Relaxed structures from a DFT study of the etch step XeF2(g) → F (on 1 Al) + XeF (on 1 Ni) (XeF2 breaking its Xe-F bond) on bare NiAl(110)

They can include metastable forms and reference structures, such as a clean host or a free molecule. Learned potentials proposed many of the starting structures, and made any amorphous part.

A slab (32 Al and 32 Ni atoms), relaxed in r2SCAN+rVV10 with the first 32 atoms held:
64
Lattice="11.4299 0 0 -5.7149 8.0822 0 0 0 27.5" pbc="T T F"
Al 1.429 0 6
Al 4.286 0 6
Al 7.144 0 6
Al 10.001 0 6
Ni 0 2.021 6
Ni 2.857 2.021 6
Ni 5.715 2.021 6
Ni 8.572 2.021 6
Al -1.429 4.041 6
Al 1.429 4.041 6
Al 4.286 4.041 6
Al 7.144 4.041 6
Ni -2.857 6.062 6
Ni 0 6.062 6
Ni 2.857 6.062 6
Ni 5.715 6.062 6
Ni 0 0 8.021
Ni 2.857 0 8.021
Ni 5.715 0 8.021
Ni 8.572 0 8.021
Al -1.429 2.021 8.021
Al 1.429 2.021 8.021
Al 4.286 2.021 8.021
Al 7.144 2.021 8.021
Ni -2.857 4.041 8.021
Ni 0 4.041 8.021
Ni 2.858 4.041 8.021
Ni 5.715 4.041 8.021
Al -4.286 6.062 8.021
Al -1.429 6.062 8.021
Al 1.429 6.062 8.021
Al 4.286 6.062 8.021
Al 1.429 0 10.039
Al 4.287 0 10.038
Al 7.144 0 10.038
Al 10.001 0 10.038
Ni 0 2.02 10.011
Ni 2.858 2.02 10.01
Ni 5.715 2.02 10.011
Ni 8.572 2.021 10.01
Al -1.429 4.041 10.038
Al 1.429 4.041 10.038
Al 4.286 4.041 10.038
Al 7.144 4.041 10.038
Ni -2.857 6.062 10.011
Ni 0 6.061 10.01
Ni 2.857 6.061 10.011
Ni 5.715 6.062 10.01
Ni 2.859 0 11.941
Ni 5.716 0 11.942
Ni 8.572 0 11.941
Ni 11.428 0 11.941
Ni -2.857 4.041 11.941
Ni 0 4.041 11.942
Ni 2.857 4.041 11.941
Ni 5.715 4.041 11.941
Al -1.429 2.02 12.134
Al 1.429 2.02 12.133
Al 4.286 2.021 12.134
Al 7.144 2.021 12.134
Al -4.286 6.062 12.133
Al -1.428 6.061 12.134
Al 1.428 6.061 12.134
Al 4.286 6.061 12.134
